Relaxed crystal structures

BaSiBO4F (P21/c), relaxed in r2SCAN:
{"group": "P2_1/c", "cell": {"a": 5.551, "b": 8.01, "c": 9.682, "beta": 89.44}, "sites": [["Ba", "4e", 0.9811, 0.1247, 0.3248], ["Si", "4e", 0.4358, 0.2453, 0.086], ["B", "4e", 0.5393, 0.4006, 0.3354], ["O", "4e", 0.1974, 0.3516, 0.0619], ["O", "4e", 0.6008, 0.285, 0.4465], ["O", "4e", 0.6153, 0.3316, 0.2016], ["O", "4e", 0.3548, 0.0627, 0.1488], ["F", "4e", 0.2735, 0.4174, 0.3402]]}

BaMg(PO4)F (P21/c), relaxed in r2SCAN:
{"group": "P2_1/c", "cell": {"a": 5.235, "b": 8.71, "c": 10.591, "beta": 92.49}, "sites": [["Ba", "4e", 0.9974, 0.1169, 0.3302], ["P", "4e", 0.4799, 0.2814, 0.0885], ["Mg", "4e", 0.529, 0.4197, 0.35], ["O", "4e", 0.2611, 0.3899, 0.0524], ["O", "4e", 0.6304, 0.2644, 0.4717], ["O", "4e", 0.6669, 0.3547, 0.1895], ["O", "4e", 0.3761, 0.1323, 0.1488], ["F", "4e", 0.1709, 0.4081, 0.3371]]}

BaZn(PO4)F (P21/c), relaxed in r2SCAN:
{"group": "P2_1/c", "cell": {"a": 5.272, "b": 8.659, "c": 10.489, "beta": 92.88}, "sites": [["Ba", "4e", 0.9924, 0.1195, 0.3279], ["P", "4e", 0.48, 0.2825, 0.0902], ["Zn", "4e", 0.5342, 0.4229, 0.3543], ["O", "4e", 0.265, 0.3918, 0.0516], ["O", "4e", 0.6352, 0.2664, 0.4751], ["O", "4e", 0.6707, 0.3558, 0.191], ["O", "4e", 0.3713, 0.1352, 0.1529], ["F", "4e", 0.1675, 0.4096, 0.3409]]}

BaAlSiO4F (P21/c), relaxed in r2SCAN:
{"group": "P2_1/c", "cell": {"a": 5.344, "b": 8.563, "c": 10.501, "beta": 91.93}, "sites": [["Ba", "4e", 0.9955, 0.1081, 0.3357], ["Si", "4e", 0.4701, 0.2678, 0.0871], ["Al", "4e", 0.5448, 0.4107, 0.3437], ["O", "4e", 0.2476, 0.3848, 0.0501], ["O", "4e", 0.6365, 0.2825, 0.4647], ["O", "4e", 0.6607, 0.3396, 0.2003], ["O", "4e", 0.3631, 0.1037, 0.1476], ["F", "4e", 0.2215, 0.4029, 0.3358]]}

BaBe(PO4)F (P21/c), relaxed in r2SCAN:
{"group": "P2_1/c", "cell": {"a": 5.337, "b": 8.161, "c": 9.91, "beta": 91.19}, "sites": [["Ba", "4e", 0.9875, 0.1154, 0.3208], ["P", "4e", 0.469, 0.2554, 0.0867], ["Be", "4e", 0.5277, 0.4061, 0.3412], ["O", "4e", 0.2472, 0.3653, 0.0525], ["O", "4e", 0.6272, 0.2835, 0.4617], ["O", "4e", 0.6434, 0.3375, 0.1959], ["O", "4e", 0.3749, 0.0922, 0.1476], ["F", "4e", 0.2366, 0.3996, 0.3375]]}

BaSiBO4F (Cc), relaxed in r2SCAN:
{"group": "Cc", "cell": {"a": 6.849, "b": 6.912, "c": 8.864, "beta": 111.7}, "sites": [["Ba", "4a", 0, 0.1221, 0], ["B", "4a", 0.08, 0.3744, 0.6709], ["Si", "4a", 0.4327, 0.1472, 0.8385], ["O", "4a", 0.0074, 0.433, 0.7984], ["O", "4a", 0.0963, 0.1913, 0.3386], ["O", "4a", 0.1937, 0.1926, 0.7092], ["O", "4a", 0.4079, 0.132, 0.0158], ["F", "4a", 0.2274, 0.4746, 0.1561]]}

BaZn(PO4)F (P21/c), relaxed in PBEsol:
{"group": "P2_1/c", "cell": {"a": 5.265, "b": 8.591, "c": 10.487, "beta": 92.57}, "sites": [["Ba", "4e", 0.9937, 0.1194, 0.3289], ["P", "4e", 0.478, 0.2832, 0.0887], ["Zn", "4e", 0.5317, 0.4232, 0.3527], ["O", "4e", 0.2636, 0.395, 0.0495], ["O", "4e", 0.636, 0.2669, 0.4733], ["O", "4e", 0.6711, 0.3559, 0.1899], ["O", "4e", 0.3636, 0.1351, 0.1514], ["F", "4e", 0.1648, 0.4095, 0.3371]]}

BaZn(PO4)F (Cc), relaxed in r2SCAN:
{"group": "Cc", "cell": {"a": 7.01, "b": 6.995, "c": 9.854, "beta": 112.46}, "sites": [["Ba", "4a", 0, 0.122, 0], ["Zn", "4a", 0.1019, 0.3715, 0.6695], ["P", "4a", 0.4497, 0.1223, 0.8497], ["O", "4a", 0.0603, 0.4311, 0.8461], ["O", "4a", 0.0955, 0.2104, 0.3697], ["O", "4a", 0.2588, 0.1375, 0.704], ["O", "4a", 0.3799, 0.111, 0.9811], ["F", "4a", 0.2874, 0.4196, 0.1649]]}

BaZn(PO4)F (P1), relaxed in r2SCAN:
{"group": "P1", "cell": {"a": 5.021, "b": 4.872, "c": 9.868, "alpha": 105.48, "beta": 105.93, "gamma": 89.81}, "sites": [["Ba", "1a", 0.878, 0.122, 0], ["Ba", "1a", 0.1195, 0.8755, 0.5116], ["Zn", "1a", 0.7193, 0.4723, 0.6755], ["Zn", "1a", 0.4714, 0.7403, 0.175], ["P", "1a", 0.3157, 0.5848, 0.8528], ["P", "1a", 0.556, 0.3385, 0.3588], ["O", "1a", 0.6103, 0.4912, 0.8495], ["O", "1a", 0.491, 0.6485, 0.3542], ["O", "1a", 0.8639, 0.3024, 0.3836], ["O", "1a", 0.3051, 0.9026, 0.8682], ["O", "1a", 0.1068, 0.407, 0.7092], ["O", "1a", 0.3815, 0.1351, 0.2118], ["O", "1a", 0.2506, 0.5167, 0.9857], ["O", "1a", 0.462, 0.2904, 0.4888], ["F", "1a", 0.8535, 0.7035, 0.165], ["F", "1a", 0.7084, 0.88, 0.6751]]}

BaZn(PO4)F (Pna21), relaxed in r2SCAN:
{"group": "Pna2_1", "cell": {"a": 13.459, "b": 4.789, "c": 7.89}, "sites": [["Ba", "4a", 0.4473, 0.2913, 0.76], ["Zn", "4a", 0.311, 0.8743, 0.4573], ["P", "4a", 0.3201, 0.8756, 0.0505], ["O", "4a", 0.3615, 0.8402, 0.2319], ["O", "4a", 0.3099, 0.1906, 0.011], ["O", "4a", 0.2141, 0.7481, 1.0421], ["O", "4a", 0.3947, 0.7529, 0.9262], ["F", "4a", 0.4391, 0.7756, 0.5586]]}
